Relaxed surfaces of SbCsO3 (R-3)

Miller indices refer to the conventional cell with roughly a = 5.5 Å, c = 23.2 Å. A slab's termination, or an adsorbate's site, needn't be the most stable one. Unless it was free, the lattice is the bulk crystal's, which may come from another functional.

A (0001) slab (4 Cs, 12 O and 4 Sb atoms), relaxed in r2SCAN+rVV10:
20
Lattice="5.4617 0 0 -2.7309 4.73 0 0 0 29.1338" pbc="T T F"
Cs 0 0 8.147
O 2.203 0.003 9.835
O 4.358 1.907 9.835
O 1.631 2.82 9.835
Sb 2.731 1.577 10.982
Sb 0 3.153 10.969
O 1.116 1.942 12.124
O -1.607 2.793 12.124
O 0.491 4.725 12.124
Cs 0 0 13.767
Cs 0 3.153 15.367
O 1.607 0.361 17.01
O 4.346 1.212 17.01
O 2.24 3.158 17.01
Sb 0 0 18.165
Sb 2.731 1.577 18.152
O 3.83 0.333 19.299
O 1.104 1.246 19.299
O 3.258 3.151 19.299
Cs 0 3.153 20.987

A (0001) slab (6 Cs, 18 O and 6 Sb atoms), relaxed in r2SCAN+rVV10 with the first 12 atoms held:
30
Lattice="5.4617 0 0 -2.7309 4.73 0 0 0 36.2986" pbc="T T F"
Cs 0 0 13.779
Cs 0 3.153 15.355
O 1.605 0.36 16.999
O 4.348 1.21 16.999
O 2.24 3.161 16.999
Sb 2.731 1.577 18.136
Sb 0 0 18.162
O 3.845 0.367 19.3
O 1.126 1.217 19.3
O 3.222 3.146 19.3
Cs 0 3.153 20.944
Cs 2.731 1.577 22.52
Cs 0 0 8.147
O 2.203 0.003 9.835
O 4.358 1.907 9.835
O 1.631 2.82 9.835
Sb 2.731 1.577 10.982
Sb 0 3.153 10.969
O 1.116 1.942 12.124
O -1.607 2.793 12.124
O 0.491 4.725 12.124
O -0.491 1.581 24.175
O 1.607 3.514 24.175
O -1.116 4.365 24.175
Sb 0 0 25.317
Sb 0 3.153 25.33
O 0.527 1.574 26.464
O -1.631 3.486 26.464
O 1.104 4.4 26.464
Cs 2.731 1.577 28.151
